Relaxed structures: P-3m1 SrMg2Bi2(0001) on Fm-3m Cs2ZrCl6(111)

7 cells of SrMg2Bi2(0001) on 3 of Cs2ZrCl6(111), with [1-540] along [1-21]; the film is strained by −0.4% and −0.4% in the plane and +0.3% along its normal. The learned potential PET-MAD placed the film on the substrate, for up to three pairs of terminations. DFT then relaxed up to 6 Å on each side of the interface, with the rest of the substrate held and the rest of the film rigid, and the same atoms of each slab alone.

The interface (42 Bi, 72 Cl, 24 Cs, 42 Mg, 21 Sr and 12 Zr atoms), relaxed in r2SCAN+rVV10:
213
Lattice="0 12.636 0 -10.9431 -6.318 0 0 0 60.48" pbc="T T F"
Cl -9.186 -5.298 7.619
Cl -7.298 -2.028 7.616
Cl -9.059 1.021 7.622
Cl -5.538 1.02 7.619
Cl -1.764 1.021 7.622
Cl -3.65 4.29 7.616
Cl -5.412 7.339 7.622
Cl -1.891 7.338 7.619
Cl -0.003 10.608 7.616
Cs -10.939 -2.104 7.67
Cs -3.643 -2.104 7.67
Cs -7.291 4.214 7.67
Zr -7.297 0.004 9.012
Zr -0.002 0.004 9.012
Zr -3.65 6.322 9.012
Cl -9.033 -1.002 10.473
Cl -5.563 -1.001 10.473
Cl -1.738 -1.002 10.473
Cl -7.298 2.005 10.479
Cl -0.002 2.005 10.479
Cl -9.211 5.317 10.473
Cl -5.385 5.316 10.473
Cl -1.916 5.317 10.473
Cl -3.65 8.323 10.479
Cs -7.293 -4.207 10.579
Cs -10.94 2.111 10.579
Cs -3.645 2.111 10.579
Cl -9.045 -3.202 13.622
Cl -5.546 -3.202 13.622
Cs -7.295 0 13.562
Cs 0 0 13.562
Cl -3.648 0.085 13.622
Cl -9.193 3.116 13.622
Cl -5.397 3.116 13.622
Cl -1.898 3.116 13.622
Cs -3.648 6.318 13.562
Cl -7.295 6.404 13.622
Cl 0 6.404 13.622
Cl -1.75 9.434 13.622
Zr -7.295 -4.212 15.051
Zr -3.648 2.106 15.051
Zr 0 8.424 15.051
Cl -9.045 -5.222 16.479
Cl -7.295 -2.192 16.479
Cs -3.648 -2.106 16.54
Cl -9.193 1.096 16.479
Cl -5.397 1.096 16.479
Cl -1.898 1.096 16.479
Cl -3.648 4.127 16.479
Cs -7.295 4.212 16.54
Cs 0 4.212 16.54
Cl -5.546 7.414 16.479
Cl -1.75 7.414 16.479
Cl 0 10.444 16.479
Cs -7.295 -4.212 19.518
Cs -3.648 2.106 19.518
Cs 0 8.424 19.518
Cl -9.193 -1.096 19.579
Cl -5.397 -1.096 19.579
Cl -1.898 -1.096 19.579
Cl -7.295 2.191 19.579
Cl 0 2.192 19.579
Cl -9.045 5.222 19.579
Cl -5.546 5.222 19.579
Cl -1.75 5.222 19.579
Cl -3.648 8.51 19.579
Zr -3.648 -2.106 21.007
Zr -7.295 4.212 21.007
Zr 0 4.212 21.007
Cl -9.193 -3.116 22.436
Cl -5.397 -3.116 22.436
Cl -3.648 -0.086 22.436
Cl -9.045 3.202 22.436
Cl -5.546 3.202 22.436
Cl -1.75 3.202 22.436
Cl -7.295 6.232 22.436
Cl 0 6.232 22.436
Cl -1.898 9.52 22.436
Cs -7.295 0 22.497
Cs 0 0 22.497
Cs -3.648 6.318 22.497
Cs -10.936 -2.133 25.443
Cs -3.657 -2.107 25.446
Cs -7.279 4.205 25.446
Cl -1.929 7.225 25.427
Cl -0.057 10.678 25.436
Cl -8.939 1.013 25.454
Cl -9.239 -5.28 25.633
Cl -7.229 -2.007 25.642
Cl -5.408 7.246 25.623
Cl -3.71 4.232 25.741
Cl -5.47 0.974 25.79
Cl -1.754 1.078 25.767
Zr -3.587 6.337 27.046
Zr -7.354 0.008 27.082
Zr -10.93 6.233 27.064
Cs -0.003 8.404 28.037
Cl -9.209 -0.988 28.309
Cl -9.142 5.12 28.293
Cl -3.526 8.437 28.286
Cl -1.765 5.352 28.415
Cs -7.281 8.396 28.45
Cl -1.747 11.459 28.438
Cl -7.426 2.075 28.479
Cs -3.63 2.101 28.572
Cl -10.818 -4.528 28.733
Cl -5.771 -1.03 28.734
Cl -5.265 5.479 28.712
Mg -10.002 -5.122 31.271
Mg -6.614 -1.456 31.278
Mg -8.216 2.959 31.277
Mg -0.488 5.599 31.325
Mg -5.142 6.417 31.261
Mg -2.09 10.227 31.321
Bi -10.893 2.056 31.914
Bi -9.257 -2.444 32.004
Bi -7.83 5.709 31.99
Bi -4.668 9.196 32
Mg -3.6 2.048 32.118
Bi -3.051 4.766 32.242
Bi -1.526 0.214 32.264
Bi -6.229 1.174 32.266
Sr -8.843 0.236 34.187
Sr -5.766 3.941 34.25
Sr -10.347 4.735 34.185
Sr -2.555 7.497 34.184
Sr -7.25 8.364 34.154
Sr -4.156 -0.766 34.257
Sr -0.887 2.98 34.255
Bi -9.855 -5.171 36.239
Bi -6.728 -1.56 36.239
Bi -3.601 2.05 36.239
Bi -8.291 2.952 36.239
Bi -0.475 5.66 36.239
Bi -5.165 6.563 36.239
Bi -2.038 10.173 36.239
Mg -9.334 -2.463 37.204
Mg -1.517 0.245 37.204
Mg -6.207 1.148 37.204
Mg -10.897 2.05 37.204
Mg -3.08 4.758 37.204
Mg -7.77 5.66 37.204
Mg -4.644 9.271 37.204
Mg -9.854 -5.17 39.192
Mg -6.727 -1.56 39.192
Mg -3.6 2.051 39.192
Mg -8.29 2.953 39.192
Mg -0.474 5.661 39.192
Mg -5.164 6.564 39.192
Mg -2.037 10.174 39.192
Bi -9.333 -2.462 40.159
Bi -1.516 0.245 40.159
Bi -6.206 1.148 40.159
Bi -10.896 2.05 40.159
Bi -3.08 4.758 40.159
Bi -7.77 5.661 40.159
Bi -4.643 9.271 40.159
Sr -4.122 -0.658 42.18
Sr -8.812 0.245 42.18
Sr -0.996 2.953 42.18
Sr -5.686 3.855 42.18
Sr -10.376 4.758 42.18
Sr -2.559 7.466 42.18
Sr -7.249 8.368 42.18
Bi -9.855 -5.171 44.202
Bi -6.728 -1.56 44.202
Bi -3.601 2.05 44.202
Bi -8.291 2.952 44.202
Bi -0.475 5.66 44.202
Bi -5.165 6.563 44.202
Bi -2.038 10.173 44.202
Mg -9.334 -2.463 45.167
Mg -1.517 0.245 45.167
Mg -6.207 1.148 45.167
Mg -10.897 2.05 45.167
Mg -3.08 4.758 45.167
Mg -7.77 5.66 45.167
Mg -4.644 9.271 45.167
Mg -9.854 -5.17 47.155
Mg -6.727 -1.56 47.155
Mg -3.6 2.051 47.155
Mg -8.29 2.953 47.155
Mg -0.474 5.661 47.155
Mg -5.164 6.564 47.155
Mg -2.037 10.174 47.155
Bi -9.333 -2.462 48.122
Bi -1.516 0.245 48.122
Bi -6.206 1.148 48.122
Bi -10.896 2.05 48.122
Bi -3.08 4.758 48.122
Bi -7.77 5.661 48.122
Bi -4.643 9.271 48.122
Sr -4.118 -0.656 50.158
Sr -8.808 0.246 50.158
Sr -0.992 2.954 50.158
Sr -5.681 3.857 50.158
Sr -10.371 4.759 50.158
Sr -2.555 7.467 50.158
Sr -7.245 8.37 50.158
Bi -9.854 -5.17 52.294
Bi -6.727 -1.56 52.294
Bi -3.6 2.051 52.294
Bi -8.29 2.953 52.294
Bi -0.474 5.661 52.294
Bi -5.164 6.563 52.294
Bi -2.037 10.174 52.294
Mg -9.335 -2.46 52.877
Mg -1.519 0.248 52.877
Mg -6.209 1.15 52.877
Mg -10.898 2.053 52.877
Mg -3.082 4.761 52.877
Mg -7.772 5.663 52.877
Mg -4.645 9.274 52.877

The strained slab of P-3m1 SrMg2Bi2(0001) alone (42 Bi, 42 Mg and 21 Sr atoms), relaxed in r2SCAN+rVV10:
105
Lattice="0 12.636 0 -10.9431 -6.318 0 0 0 34.56" pbc="T T F"
Mg -9.849 -5.173 6.563
Mg -6.722 -1.563 6.563
Mg -3.596 2.047 6.563
Mg -8.286 2.95 6.563
Mg -0.469 5.658 6.563
Mg -5.159 6.56 6.563
Mg -2.032 10.171 6.563
Bi -9.328 -2.465 7.174
Bi -1.512 0.243 7.174
Bi -6.202 1.146 7.174
Bi -10.892 2.048 7.174
Bi -3.075 4.756 7.174
Bi -7.765 5.658 7.174
Bi -4.638 9.269 7.174
Sr -4.116 -0.661 9.32
Sr -8.806 0.242 9.32
Sr -0.989 2.949 9.32
Sr -5.679 3.852 9.32
Sr -10.369 4.754 9.32
Sr -2.553 7.462 9.32
Sr -7.243 8.365 9.32
Bi -9.847 -5.172 11.338
Bi -6.721 -1.562 11.338
Bi -3.594 2.048 11.338
Bi -8.284 2.951 11.338
Bi -0.467 5.659 11.338
Bi -5.157 6.561 11.338
Bi -2.031 10.171 11.338
Mg -9.326 -2.464 12.304
Mg -1.51 0.243 12.304
Mg -6.2 1.146 12.304
Mg -10.889 2.048 12.304
Mg -3.073 4.756 12.304
Mg -7.763 5.659 12.304
Mg -4.636 9.269 12.304
Mg -9.846 -5.172 14.292
Mg -6.72 -1.561 14.292
Mg -3.593 2.049 14.292
Mg -8.283 2.951 14.292
Mg -0.466 5.659 14.292
Mg -5.156 6.562 14.292
Mg -2.03 10.172 14.292
Bi -9.325 -2.464 15.258
Bi -1.509 0.244 15.258
Bi -6.199 1.146 15.258
Bi -10.889 2.049 15.258
Bi -3.072 4.756 15.258
Bi -7.762 5.659 15.258
Bi -4.636 9.269 15.258
Sr -4.115 -0.659 17.28
Sr -8.805 0.243 17.28
Sr -0.988 2.951 17.28
Sr -5.678 3.854 17.28
Sr -10.368 4.756 17.28
Sr -2.552 7.464 17.28
Sr -7.242 8.366 17.28
Bi -9.847 -5.172 19.301
Bi -6.721 -1.562 19.301
Bi -3.594 2.048 19.301
Bi -8.284 2.951 19.301
Bi -0.467 5.659 19.301
Bi -5.157 6.561 19.301
Bi -2.031 10.171 19.301
Mg -9.326 -2.464 20.267
Mg -1.51 0.243 20.267
Mg -6.2 1.146 20.267
Mg -10.889 2.048 20.267
Mg -3.073 4.756 20.267
Mg -7.763 5.659 20.267
Mg -4.636 9.269 20.267
Mg -9.846 -5.172 22.255
Mg -6.72 -1.561 22.255
Mg -3.593 2.049 22.255
Mg -8.283 2.951 22.255
Mg -0.466 5.659 22.255
Mg -5.156 6.562 22.255
Mg -2.03 10.172 22.255
Bi -9.325 -2.464 23.221
Bi -1.509 0.244 23.221
Bi -6.199 1.146 23.221
Bi -10.889 2.049 23.221
Bi -3.072 4.756 23.221
Bi -7.762 5.659 23.221
Bi -4.636 9.269 23.221
Sr -4.111 -0.658 25.257
Sr -8.801 0.245 25.257
Sr -0.984 2.952 25.257
Sr -5.674 3.855 25.257
Sr -10.364 4.758 25.257
Sr -2.547 7.465 25.257
Sr -7.237 8.368 25.257
Bi -9.846 -5.172 27.394
Bi -6.72 -1.561 27.394
Bi -3.593 2.049 27.394
Bi -8.283 2.951 27.394
Bi -0.467 5.659 27.394
Bi -5.156 6.562 27.394
Bi -2.03 10.172 27.394
Mg -9.328 -2.462 27.977
Mg -1.511 0.246 27.977
Mg -6.201 1.149 27.977
Mg -10.891 2.051 27.977
Mg -3.075 4.759 27.977
Mg -7.764 5.662 27.977
Mg -4.638 9.272 27.977
